Relaxed point defects in BaW2TeO9 (Pnma)

Each is one defect in a periodic cell, named by the atoms that it adds and removes. Nearby atoms may have rearranged, and its site needn't be the most stable one. Unless it was free, the lattice is the bulk crystal's, which may come from another functional.

O in place of one Te atom (Ba8O73Te7W16, charge -1, atomic moments summing to 0.9 μB), loosely relaxed in r2SCAN:
104
Lattice="0 11.188 0 0 5.594 -9.883 -14.0329 0 0" pbc="T T T"
O -10.318 14.034 -9.711
O -10.222 5.538 -9.596
O -10.258 11.109 -9.633
W -4.637 6.954 -9.402
W -4.67 12.708 -9.361
Ba -12.467 6.938 -9.344
Ba -12.482 12.57 -9.297
O -8.03 9.628 -9.212
O -7.917 15.206 -9.238
O -13.176 9.719 -8.892
O -13.188 15.33 -8.911
O -5.631 5.449 -8.336
O -5.928 8.184 -8.163
O -5.719 10.993 -8.247
O -5.876 13.697 -8.178
O -1.075 5.645 -8.015
O -1.068 11.226 -7.997
O -1.213 8.462 -7.922
Te -8.83 12.623 -7.914
O -1.173 14.05 -7.902
O -3.56 6.927 -7.664
W -6.793 9.709 -7.705
O -3.533 12.542 -7.656
O -9.287 7.526 -7.544
W -6.739 15.437 -7.541
W -13.716 4.22 -7.207
O -10.668 7.456 -7.232
W -13.751 9.799 -7.209
O -10.579 12.632 -7.155
O -8.202 11.107 -6.955
O -7.938 5.361 -6.874
Te -1.845 6.99 -6.915
Te -1.832 12.588 -6.895
O -12.707 5.636 -6.692
O -8.6 8.34 -6.746
O -8.129 13.897 -6.736
O -12.753 11.181 -6.63
O -12.811 13.995 -6.551
O -12.885 8.358 -6.514
O -5.914 4.044 -5.955
O -6.427 9.588 -5.948
O -0.913 4.344 -5.6
Ba -5.517 6.957 -5.559
O -0.958 9.895 -5.6
Ba -5.521 12.59 -5.585
W -11.657 7.037 -5.405
W -11.594 12.582 -5.425
O -3.241 8.454 -5.202
O -3.176 14.046 -5.199
O -3.295 5.558 -5.091
O -3.327 11.14 -5.114
O -10.618 5.695 -5.008
O -10.703 11.23 -4.762
O -10.76 2.738 -4.663
O -10.82 8.344 -4.576
W -2.411 9.808 -4.451
Ba -8.46 4.191 -4.429
W -2.374 4.222 -4.441
Ba -8.527 9.795 -4.267
O -13.057 12.497 -4.276
O -13.036 6.813 -4.219
O -7.815 6.951 -4.009
O -7.827 12.541 -3.997
O -1.137 2.863 -3.308
O -1.154 8.427 -3.304
O -1.269 5.623 -3.213
O -1.27 11.232 -3.245
O -5.813 5.603 -3.056
O -5.879 8.408 -3.083
O -5.823 11.197 -3.067
O -5.873 2.801 -3.031
Te -12.185 4.238 -2.972
Te -12.167 9.813 -2.95
O -3.418 4.118 -2.708
O -3.421 9.716 -2.72
W -0.261 12.61 -2.67
W -0.283 7.008 -2.616
W -7.292 1.401 -2.293
O -10.43 4.398 -2.314
W -7.288 6.99 -2.291
O -10.461 9.876 -2.202
O -12.756 2.743 -1.983
Te -5.156 4.209 -1.965
O -12.81 8.327 -1.952
Te -5.17 9.787 -1.997
O -12.942 11.159 -1.851
O -12.954 5.544 -1.825
O -8.283 2.793 -1.732
O -8.183 5.554 -1.651
O -8.292 8.377 -1.747
O -8.199 11.153 -1.668
O -0.803 1.498 -0.97
O -0.848 7.07 -0.929
O -6.051 1.4 -0.711
O -6.058 7.067 -0.736
W -9.446 4.179 -0.554
Ba -1.504 9.838 -0.557
Ba -1.597 4.248 -0.509
W -9.376 9.799 -0.438
O -3.676 11.333 -0.35
O -3.811 5.728 -0.229
O -3.814 2.815 -0.077
O -10.438 2.856 -0.064
O -3.748 8.448 -0.134

O in place of one Te atom (Ba8O73Te7W16, charge -3, atomic moments summing to 0.8 μB), loosely relaxed in r2SCAN:
104
Lattice="0 11.188 0 0 5.594 -9.883 -14.0329 0 0" pbc="T T T"
O -10.218 8.41 -9.809
O -10.245 13.958 -9.777
O -10.348 11.094 -9.717
O -10.212 5.457 -9.63
O -7.885 9.973 -9.458
W -4.652 6.938 -9.364
Ba -12.498 12.595 -9.354
W -4.754 12.666 -9.379
Ba -12.316 6.977 -9.259
O -7.849 15.171 -9.344
O -13.214 9.71 -8.906
O -13.211 15.411 -8.893
O -5.814 5.649 -8.172
O -5.761 8.377 -8.205
O -5.935 11.194 -8.212
O -5.753 13.888 -8.238
O -1.08 11.253 -8.001
O -1.26 14.062 -7.975
O -1.139 5.632 -7.936
O -1.284 8.498 -7.902
Te -8.872 12.449 -7.949
O -8.384 8.301 -7.763
O -3.569 12.504 -7.679
O -3.575 6.955 -7.607
W -6.807 9.734 -7.624
W -6.833 15.449 -7.559
W -13.786 4.186 -7.198
W -13.774 9.784 -7.211
O -10.61 12.613 -7.209
O -8.257 5.112 -6.983
O -10.794 7.03 -7.018
O -8.426 10.879 -6.95
Te -1.858 7.022 -6.865
Te -1.869 12.607 -6.93
O -8.023 13.668 -6.809
O -12.902 13.887 -6.656
O -12.742 11.141 -6.621
O -12.844 5.507 -6.478
O -7.986 8.018 -6.521
O -12.975 8.343 -6.522
O -6.085 4.112 -5.918
O -6.188 9.902 -5.935
O -0.992 4.165 -5.578
O -0.969 9.937 -5.585
Ba -5.528 12.611 -5.61
Ba -5.438 6.988 -5.537
W -11.651 12.587 -5.461
W -11.56 7.019 -5.449
O -3.25 8.52 -5.154
O -3.264 5.551 -5.072
O -3.288 11.216 -5.054
O -3.301 14.039 -5.102
O -10.815 2.8 -4.81
O -10.703 11.297 -4.749
O -10.778 5.662 -4.592
O -10.823 8.422 -4.624
Ba -8.544 4.201 -4.475
W -2.406 4.178 -4.389
W -2.386 9.863 -4.406
Ba -8.533 9.808 -4.335
O -13.081 12.55 -4.294
O -13.177 6.984 -4.236
O -7.733 6.959 -4.105
O -7.831 12.554 -4.025
O -1.263 8.427 -3.252
O -1.21 2.808 -3.231
O -1.271 5.571 -3.201
O -1.198 11.193 -3.185
O -5.788 8.368 -3.089
O -5.855 11.169 -3.065
O -5.803 2.738 -3.011
Te -12.172 4.247 -3.041
O -5.831 5.563 -2.998
Te -12.16 9.813 -2.985
W -0.271 7.005 -2.716
O -3.429 9.826 -2.673
O -3.445 4.162 -2.643
W -0.227 12.616 -2.582
W -7.291 6.988 -2.367
W -7.274 1.408 -2.328
O -10.443 4.178 -2.323
O -10.438 9.849 -2.249
O -12.822 2.784 -1.97
Te -5.18 9.775 -1.984
Te -5.177 4.165 -1.896
O -12.862 5.594 -1.906
O -12.868 8.43 -1.911
O -8.242 8.44 -1.872
O -12.839 11.231 -1.884
O -8.203 2.837 -1.771
O -8.327 5.635 -1.829
O -8.219 11.196 -1.685
O -0.758 7.021 -0.956
O -0.781 1.446 -0.891
O -6.043 1.36 -0.687
O -6.15 7.051 -0.731
W -9.402 4.203 -0.575
Ba -1.498 9.766 -0.58
Ba -1.588 4.291 -0.527
W -9.347 9.753 -0.504
O -3.739 8.282 -0.268
O -3.73 2.682 -0.168
O -3.957 5.592 -0.172
O -3.745 11.178 -0.144

O in place of one W atom (Ba8O73Te8W15, charge +2), loosely relaxed in r2SCAN:
104
Lattice="0 11.188 0 0 5.594 -9.883 -14.0329 0 0" pbc="T T T"
O -10.27 10.922 -9.62
O -10.307 14.206 -9.588
W -4.514 7.004 -9.476
O -9.746 8.221 -9.479
O -9.798 5.708 -9.403
O -7.749 9.956 -9.351
W -4.646 12.59 -9.418
Ba -12.498 12.491 -9.285
O -7.786 15.158 -9.298
Ba -12.516 6.989 -9.165
O -13.18 15.302 -8.987
O -13.136 9.691 -8.9
O -5.682 5.569 -8.271
O -5.58 8.416 -8.248
O -5.706 11.202 -8.165
O -0.977 11.315 -8.08
O -5.717 13.968 -8.11
Te -9.175 6.997 -8.042
O -1.379 8.592 -7.974
O -1.295 14.078 -8.021
O -0.885 5.709 -7.919
O -3.461 6.851 -7.788
Te -8.876 12.558 -7.806
W -6.616 9.746 -7.652
O -3.559 12.515 -7.748
W -6.662 15.42 -7.628
W -13.729 4.168 -7.276
O -8.089 8.323 -7.266
O -8.177 5.625 -7.218
W -13.781 9.721 -7.221
O -10.688 7.11 -7.119
Te -1.831 12.609 -6.999
Te -1.803 7.086 -6.906
O -8.09 11.134 -6.858
O -10.528 12.386 -6.924
O -12.953 13.65 -6.766
O -8.158 13.994 -6.816
O -12.485 5.112 -6.568
O -13.204 8.18 -6.65
O -12.682 10.997 -6.483
O -6.282 4.326 -5.884
O -6.245 9.656 -5.909
O -0.876 4.143 -5.591
O -1.026 10.002 -5.621
Ba -5.508 12.64 -5.559
Ba -5.435 6.984 -5.531
W -11.937 12.629 -5.477
O -3.183 5.565 -5.285
O -3.206 8.415 -5.28
O -3.467 11.089 -5.174
O -3.255 14.063 -5.149
O -10.997 2.778 -4.805
O -11.706 6.719 -4.623
W -2.363 4.228 -4.494
O -11.223 8.853 -4.496
Ba -8.619 9.819 -4.511
W -2.474 9.831 -4.508
Ba -8.629 4.137 -4.43
O -13.015 6.57 -4.364
O -13.385 12.71 -4.37
O -11.18 11.334 -4.222
O -7.914 7.003 -4.007
O -7.839 12.541 -4.005
O -10.949 6.102 -3.754
O -1.104 8.484 -3.351
O -1.191 5.711 -3.318
O -1.531 11.317 -3.265
O -5.816 2.799 -3.094
O -1.318 2.925 -3.12
Te -11.908 9.871 -3.118
O -5.951 5.629 -2.999
O -6 8.41 -3.015
O -5.764 11.246 -3.025
Te -12.198 4.17 -2.855
O -3.47 4.367 -2.799
O -3.489 9.591 -2.773
W -0.235 7.085 -2.66
W -0.441 12.608 -2.68
W -7.213 1.388 -2.328
W -7.321 7.005 -2.327
O -12.654 8.294 -2.294
O -13.108 10.99 -2.254
O -10.492 3.961 -2.072
Te -5.148 4.2 -1.998
Te -5.162 9.792 -1.957
O -10.452 10.091 -1.997
O -12.885 2.67 -1.949
O -8.159 2.838 -1.76
O -12.966 5.513 -1.775
O -8.359 5.593 -1.719
O -8.388 8.386 -1.691
O -8.113 11.161 -1.656
O -0.786 7.154 -0.98
O -0.752 1.319 -0.927
O -6.039 1.476 -0.655
Ba -1.492 4.282 -0.569
O -6.177 7.018 -0.637
Ba -1.539 9.808 -0.571
W -9.203 4.203 -0.531
W -9.23 9.742 -0.475
O -3.76 11.236 -0.422
O -3.641 2.732 -0.333
O -3.803 5.677 -0.325
O -3.813 8.369 -0.24

O in place of one W atom (Ba8O73Te8W15, charge +4), loosely relaxed in r2SCAN:
104
Lattice="0 11.188 0 0 5.594 -9.883 -14.0329 0 0" pbc="T T T"
O -10.231 10.919 -9.56
W -4.574 6.995 -9.543
O -9.728 8.214 -9.482
W -4.688 12.592 -9.493
O -10.273 14.173 -9.531
O -9.811 5.687 -9.374
O -7.72 9.936 -9.38
O -7.773 15.165 -9.316
Ba -12.445 6.986 -9.16
Ba -12.446 12.478 -9.247
O -13.25 15.166 -8.998
O -13.251 9.856 -8.877
O -5.661 5.566 -8.299
O -5.552 8.398 -8.264
O -5.69 11.192 -8.225
O -5.726 13.952 -8.168
Te -9.133 6.995 -8.038
O -0.833 5.693 -7.928
O -3.422 6.829 -7.872
O -1.331 8.625 -7.889
Te -8.856 12.569 -7.787
W -6.579 9.739 -7.675
O -3.669 12.574 -7.705
O -1.339 14.077 -7.659
W -6.631 15.41 -7.643
O -1.021 11.385 -7.54
W -13.646 4.128 -7.259
O -8.038 8.328 -7.272
O -8.129 5.624 -7.221
O -10.616 7.14 -7.076
W -13.695 9.718 -7.142
Te -1.799 7.046 -6.962
O -8.036 11.14 -6.875
O -13.019 8.173 -6.753
O -10.447 12.425 -6.779
Te -2.121 12.655 -6.753
O -8.108 14 -6.816
O -12.391 5.151 -6.697
O -12.866 13.678 -6.712
O -12.573 10.977 -6.436
O -6.216 4.301 -5.909
O -6.179 9.685 -5.936
Ba -5.428 6.98 -5.571
O -0.698 4.31 -5.473
O -2.898 11.298 -5.51
Ba -5.551 12.563 -5.541
O -0.752 9.74 -5.372
W -11.885 12.617 -5.395
O -3.174 5.38 -5.346
O -3.215 8.598 -5.322
O -2.768 13.814 -5.334
O -11.04 2.804 -4.655
O -11.897 6.712 -4.669
Ba -8.713 9.757 -4.624
Ba -8.636 4.165 -4.467
O -11.368 8.862 -4.504
W -2.303 9.818 -4.467
W -2.18 4.28 -4.44
O -13.201 6.569 -4.367
O -13.411 12.658 -4.377
O -7.959 7.006 -4.055
O -11.161 11.352 -4.13
O -7.953 12.511 -4.039
O -11.11 6.111 -3.81
O -1.351 5.694 -3.266
O -5.934 2.779 -3.168
O -1.319 8.431 -3.225
O -1.497 11.319 -3.209
O -1.262 2.947 -3.067
O -5.973 5.614 -3.07
O -5.991 8.383 -3.065
Te -11.955 9.869 -3.091
O -5.872 11.247 -3.07
O -3.56 4.119 -3.013
O -3.584 9.826 -2.955
Te -12.204 4.181 -2.873
W -0.31 7.069 -2.572
W -0.399 12.615 -2.62
W -7.326 1.373 -2.371
W -7.356 7.01 -2.382
O -12.822 8.3 -2.299
O -13.106 11.002 -2.183
O -10.531 4.066 -2.051
Te -5.203 4.156 -2.099
O -12.841 2.653 -1.964
Te -5.215 9.808 -2.02
O -10.521 9.974 -1.947
O -8.231 2.844 -1.798
O -13.074 5.513 -1.811
O -8.354 5.598 -1.734
O -8.378 8.384 -1.709
O -8.206 11.159 -1.664
O -0.735 1.346 -0.873
O -0.828 7.105 -0.89
O -6.098 1.482 -0.7
O -6.168 7.004 -0.696
W -9.19 4.206 -0.522
Ba -1.538 4.228 -0.483
W -9.238 9.731 -0.45
Ba -1.593 9.846 -0.488
O -3.826 11.226 -0.501
O -3.686 2.719 -0.392
O -3.789 5.679 -0.345
O -3.822 8.364 -0.304

O in place of one W atom (Ba8O73Te8W15, charge -2), loosely relaxed in r2SCAN:
104
Lattice="0 11.188 0 0 5.594 -9.883 -14.0329 0 0" pbc="T T T"
O -10.21 11.077 -9.774
O -10.15 13.939 -9.843
O -10.269 8.322 -9.734
O -10.432 5.433 -9.51
W -4.611 6.962 -9.388
W -4.569 12.597 -9.441
Ba -12.565 7.016 -9.269
Ba -12.471 12.53 -9.328
O -7.966 9.698 -9.187
O -8.021 15.487 -9.071
O -13.235 15.348 -8.968
O -13.251 9.774 -8.907
O -5.857 11.275 -8.271
O -5.713 14.057 -8.257
O -5.682 8.459 -8.172
O -5.818 5.674 -8.119
O -1.103 5.622 -7.976
O -1.173 8.414 -7.961
O -1.099 11.239 -7.988
Te -8.828 12.566 -7.965
O -1.226 14.056 -7.933
Te -8.787 6.955 -7.829
O -3.552 6.918 -7.66
W -6.688 9.825 -7.604
O -3.59 12.526 -7.626
W -6.699 15.379 -7.585
W -13.757 4.188 -7.261
W -13.748 9.789 -7.151
O -10.561 12.638 -7.247
O -10.53 7.054 -7.141
Te -1.84 7.016 -6.882
O -8.231 11.131 -6.891
Te -1.86 12.585 -6.892
O -8.105 13.929 -6.866
O -8.059 8.358 -6.779
O -12.719 5.551 -6.655
O -8.142 5.599 -6.691
O -12.834 13.928 -6.671
O -12.77 8.342 -6.626
O -12.703 11.188 -6.647
O -6.153 4.105 -5.89
O -6.143 9.914 -5.912
O -0.889 4.251 -5.59
O -0.854 9.828 -5.631
Ba -5.456 6.96 -5.474
W -11.621 12.6 -5.491
Ba -5.454 12.583 -5.454
W -11.601 6.987 -5.439
O -3.219 8.449 -5.343
O -3.239 11.188 -5.175
O -3.247 14.094 -5.224
O -3.212 5.595 -5.104
O -10.762 2.798 -4.829
O -10.691 11.287 -4.79
O -10.666 5.671 -4.732
O -10.775 8.355 -4.696
Ba -8.459 4.106 -4.387
W -2.358 4.21 -4.45
W -2.485 9.778 -4.407
Ba -8.506 9.855 -4.395
O -13.044 6.906 -4.301
O -13.019 12.579 -4.284
O -7.898 12.614 -3.906
O -8.372 7.044 -3.489
O -5.865 5.288 -3.419
O -6.181 8.37 -3.43
O -1.147 8.352 -3.363
O -1.186 2.782 -3.328
O -1.161 11.163 -3.298
O -1.172 5.546 -3.217
O -5.687 2.544 -2.97
Te -12.146 4.191 -2.99
Te -12.135 9.825 -2.986
O -3.361 9.683 -2.87
O -3.373 4.143 -2.737
W -0.231 6.986 -2.672
O -6.256 11.02 -2.697
W -0.251 12.577 -2.682
O -10.409 4.13 -2.267
W -7.3 1.413 -2.205
O -8.614 6.774 -2.247
O -10.412 9.861 -2.227
Te -5.186 4.184 -2.126
O -12.786 8.367 -1.974
O -12.844 2.79 -1.93
O -8.195 5.548 -1.907
O -12.799 5.601 -1.913
O -12.846 11.204 -1.898
Te -6.024 9.228 -1.818
O -8.061 3.103 -1.746
O -7.93 9.159 -1.669
O -8.556 11.642 -1.387
O -0.816 1.409 -0.986
O -0.761 7.039 -0.967
O -5.966 7.218 -0.714
Ba -1.582 9.834 -0.629
O -6.143 1.467 -0.537
W -9.363 4.058 -0.511
Ba -1.519 4.205 -0.535
W -9.406 9.86 -0.458
O -3.683 2.665 -0.229
O -3.757 5.599 -0.249
O -3.855 11.159 -0.215
O -3.58 8.306 -0.142

O in place of one W atom (Ba8O73Te8W15, charge -4), loosely relaxed in r2SCAN:
104
Lattice="0 11.188 0 0 5.594 -9.883 -14.0329 0 0" pbc="T T T"
O -10.135 8.41 -9.851
O -10.126 13.974 -9.811
O -10.224 11.148 -9.745
O -10.349 5.458 -9.533
W -4.618 6.971 -9.351
W -4.567 12.598 -9.396
Ba -12.434 7.088 -9.338
Ba -12.442 12.553 -9.349
O -7.917 9.847 -9.167
O -7.96 15.499 -9.099
O -13.245 15.309 -8.971
O -13.262 9.789 -8.919
O -5.769 11.239 -8.223
O -5.747 13.998 -8.15
O -5.762 5.624 -8.101
O -5.737 8.415 -8.134
O -1.162 5.59 -7.989
O -1.181 8.399 -7.97
O -1.127 11.224 -7.974
Te -8.818 12.591 -7.957
Te -8.814 6.996 -7.906
O -1.222 14.03 -7.891
O -3.579 6.947 -7.587
W -6.702 9.828 -7.597
O -3.582 12.505 -7.553
W -6.712 15.38 -7.55
W -13.778 4.181 -7.267
O -10.573 12.636 -7.251
O -10.554 7.073 -7.187
W -13.772 9.803 -7.163
Te -1.845 7 -6.887
O -8.184 14.006 -6.874
O -8.144 5.647 -6.76
O -8.136 8.407 -6.832
O -8.174 11.215 -6.84
Te -1.86 12.563 -6.84
O -12.783 5.605 -6.728
O -12.798 8.355 -6.653
O -12.724 11.198 -6.654
O -12.82 13.973 -6.622
O -6.194 9.893 -5.884
O -6.207 4.124 -5.845
O -0.902 4.275 -5.584
O -0.871 9.824 -5.635
W -11.66 6.964 -5.488
W -11.569 12.567 -5.484
Ba -5.531 6.964 -5.383
Ba -5.499 12.56 -5.443
O -3.224 8.438 -5.264
O -3.245 14.084 -5.224
O -3.248 5.582 -5.064
O -3.24 11.184 -5.127
O -10.728 2.751 -4.79
O -10.786 5.592 -4.847
O -10.634 11.24 -4.828
O -10.847 8.314 -4.7
W -2.374 4.204 -4.434
W -2.476 9.774 -4.363
Ba -8.478 4.278 -4.294
O -13.098 6.878 -4.331
Ba -8.473 9.592 -4.318
O -12.976 12.52 -4.275
O -7.903 12.676 -3.927
O -8.47 6.88 -3.791
O -1.161 2.741 -3.372
O -5.774 5.257 -3.426
O -1.137 8.338 -3.362
O -5.92 8.457 -3.381
O -1.113 11.127 -3.292
O -1.182 5.529 -3.195
O -5.617 2.507 -2.955
Te -12.152 4.183 -3.015
Te -12.116 9.818 -2.99
O -3.303 9.711 -2.797
O -3.327 4.086 -2.705
W -0.223 6.967 -2.673
O -6.223 11.049 -2.733
W -0.221 12.563 -2.685
O -8.986 6.706 -2.482
O -10.455 4.112 -2.291
W -7.297 1.427 -2.249
O -10.401 9.836 -2.234
Te -5.174 4.163 -2.114
O -12.777 8.353 -1.993
O -12.866 2.782 -1.943
O -8.318 5.522 -1.859
O -12.801 5.6 -1.927
O -12.816 11.192 -1.878
Te -5.958 9.311 -1.789
O -7.936 3.093 -1.7
O -7.882 9.154 -1.676
O -8.541 11.627 -1.434
O -0.81 1.399 -0.994
O -0.751 7.036 -0.962
W -9.261 4.254 -0.583
O -5.934 7.23 -0.649
Ba -1.572 9.824 -0.619
O -6.106 1.409 -0.528
Ba -1.532 4.196 -0.529
W -9.335 9.854 -0.484
O -3.704 5.651 -0.254
O -3.749 11.224 -0.16
O -3.711 2.727 -0.133
O -3.585 8.361 -0.007

O in place of one W atom (Ba8O73Te8W15, charge -6), loosely relaxed in r2SCAN:
104
Lattice="0 11.188 0 0 5.594 -9.883 -14.0329 0 0" pbc="T T T"
O -3.682 13.996 -9.851
O -10.268 5.386 -9.467
O -9.927 8.226 -9.497
O -10.414 10.923 -9.501
W -4.623 6.935 -9.335
Ba -12.403 7.079 -9.348
Ba -12.441 12.554 -9.307
W -4.704 12.665 -9.327
O -7.829 9.994 -9.224
O -7.936 15.197 -9.183
O -13.243 15.367 -8.973
O -13.303 9.81 -8.929
Te -8.949 7.099 -8.238
O -5.759 5.577 -8.138
O -5.758 8.355 -8.144
O -5.759 11.204 -8.146
O -5.83 13.911 -8.053
O -1.176 5.571 -7.915
O -1.194 8.402 -7.947
O -1.165 11.213 -7.928
Te -8.784 12.607 -7.861
O -1.194 14.007 -7.932
O -3.566 6.939 -7.557
W -6.729 9.764 -7.592
O -3.583 12.563 -7.505
W -6.777 4.247 -7.437
W -13.793 4.184 -7.272
O -10.548 6.974 -7.187
O -8.295 8.548 -7.15
W -13.771 9.806 -7.163
O -10.566 12.671 -7.197
O -8.222 5.336 -6.998
Te -1.846 7.017 -6.834
O -8.165 11.195 -6.797
Te -1.868 12.587 -6.824
O -12.781 5.565 -6.665
O -12.772 8.359 -6.699
O -8.132 13.914 -6.703
O -12.809 13.958 -6.662
O -12.738 11.211 -6.646
O -6.218 9.788 -5.876
O -6.111 4.164 -5.787
O -0.907 4.153 -5.558
O -0.835 9.802 -5.601
W -11.651 6.963 -5.517
W -11.596 12.639 -5.464
Ba -5.575 12.559 -5.489
Ba -5.458 6.972 -5.37
O -3.174 8.447 -5.256
O -3.156 5.59 -5.052
O -3.219 11.192 -5.139
O -3.308 14.082 -5.127
O -8.012 7.04 -4.972
O -10.729 2.803 -4.761
O -10.712 11.283 -4.778
O -10.837 5.639 -4.683
O -10.89 8.347 -4.735
W -2.364 4.171 -4.386
O -13.133 6.94 -4.369
Ba -8.506 9.543 -4.405
W -2.447 9.8 -4.353
O -13.031 12.64 -4.268
Ba -8.428 4.577 -4.185
O -7.972 12.674 -3.9
O -8.634 7.089 -3.683
O -1.253 2.714 -3.277
O -5.857 5.291 -3.289
O -1.172 8.307 -3.317
O -5.815 8.425 -3.337
O -1.081 11.106 -3.285
O -1.118 5.482 -3.173
O -5.645 2.513 -2.954
Te -12.128 4.155 -2.976
Te -12.108 9.834 -3.021
O -3.281 9.758 -2.792
O -6.245 11.039 -2.788
O -3.365 4.162 -2.661
W -0.187 6.959 -2.683
W -0.235 12.56 -2.637
W -7.332 1.427 -2.25
O -10.413 9.877 -2.262
O -10.501 3.905 -2.124
Te -5.205 4.141 -2.047
O -12.698 5.654 -1.96
O -12.802 8.391 -1.992
O -12.961 2.824 -1.88
O -12.771 11.252 -1.918
O -7.929 9.124 -1.799
Te -6.009 9.332 -1.796
O -7.969 3.055 -1.658
O -8.553 5.627 -1.554
O -8.497 11.579 -1.37
O -0.711 6.991 -0.957
O -0.817 1.328 -0.946
O -6.057 1.372 -0.563
O -6.019 7.257 -0.632
Ba -1.598 9.748 -0.6
Ba -1.617 4.249 -0.472
W -9.227 4.394 -0.55
W -9.297 9.748 -0.495
O -3.806 5.692 -0.152
O -3.717 2.714 -0.094
O -10.192 8.291 -0.066
O -3.695 11.219 -0.131

O in place of one W atom (Ba8O73Te8W15, charge +1, atomic moments summing to 0.9 μB), loosely relaxed in r2SCAN:
104
Lattice="0 11.188 0 0 5.594 -9.883 -14.0329 0 0" pbc="T T T"
O -10.273 10.935 -9.626
O -10.295 14.193 -9.599
W -4.499 7.005 -9.472
O -9.756 8.214 -9.478
O -9.807 5.706 -9.38
W -4.642 12.591 -9.413
O -7.769 9.936 -9.343
Ba -12.504 12.499 -9.313
O -7.79 15.176 -9.284
Ba -12.541 6.984 -9.17
O -13.212 15.281 -9.019
O -13.118 9.696 -8.878
O -5.698 5.585 -8.263
O -5.578 8.432 -8.266
O -5.723 11.219 -8.169
O -0.963 11.33 -8.089
O -5.703 13.983 -8.104
Te -9.193 6.999 -8.018
O -1.378 8.593 -7.995
O -1.347 14.099 -8.039
O -0.878 5.722 -7.933
O -3.465 6.855 -7.779
Te -8.882 12.556 -7.824
W -6.629 9.753 -7.672
O -3.565 12.493 -7.738
W -6.671 15.423 -7.628
W -13.722 4.142 -7.291
O -8.086 8.31 -7.255
O -8.201 5.623 -7.197
W -13.778 9.73 -7.205
O -10.713 7.143 -7.117
O -10.558 12.372 -6.999
Te -1.825 12.623 -7.007
Te -1.784 7.088 -6.919
O -8.108 11.132 -6.861
O -13.001 13.631 -6.791
O -8.158 13.984 -6.819
O -12.468 5.102 -6.633
O -13.239 8.177 -6.623
O -12.689 10.987 -6.441
O -6.298 4.333 -5.882
O -6.254 9.657 -5.928
O -1.067 10.017 -5.663
O -0.89 4.159 -5.612
Ba -5.507 12.656 -5.558
Ba -5.442 6.991 -5.536
W -11.899 12.636 -5.461
O -3.207 5.565 -5.264
O -3.234 8.431 -5.268
O -3.489 11.102 -5.141
O -3.252 14.064 -5.129
O -10.951 2.832 -4.938
O -11.71 6.589 -4.61
W -2.354 4.239 -4.491
O -11.106 8.907 -4.45
Ba -8.607 9.842 -4.493
W -2.479 9.839 -4.509
Ba -8.672 4.183 -4.438
O -13.344 12.797 -4.35
O -13.065 6.417 -4.31
O -11.154 11.425 -4.213
O -7.9 7.013 -4
O -7.832 12.548 -4.002
O -10.916 5.936 -3.742
O -1.101 8.472 -3.404
O -1.231 5.7 -3.31
O -1.487 11.316 -3.309
O -5.796 2.793 -3.094
O -1.308 2.93 -3.113
Te -11.881 9.862 -3.119
O -5.951 5.633 -2.982
O -5.982 8.406 -3.001
O -5.757 11.242 -3.027
Te -12.241 4.126 -2.838
O -3.469 4.361 -2.781
O -3.476 9.607 -2.755
W -0.212 7.073 -2.727
W -0.42 12.614 -2.671
W -7.201 1.402 -2.326
W -7.322 7.008 -2.316
O -12.666 8.328 -2.288
O -13.078 11.01 -2.286
O -10.504 3.909 -2.037
Te -5.144 4.196 -1.991
O -10.456 10.147 -1.957
Te -5.156 9.796 -1.948
O -12.906 2.635 -1.848
O -8.134 2.853 -1.76
O -12.986 5.463 -1.744
O -8.364 5.603 -1.71
O -8.377 8.407 -1.69
O -8.097 11.179 -1.642
O -0.743 7.154 -1.027
O -0.8 1.273 -0.935
O -6.016 1.479 -0.661
Ba -1.465 4.308 -0.583
O -6.174 7.027 -0.626
Ba -1.515 9.78 -0.614
W -9.236 4.193 -0.538
W -9.24 9.755 -0.473
O -3.75 11.225 -0.402
O -3.617 2.726 -0.329
O -3.804 5.674 -0.319
O -3.806 8.366 -0.236
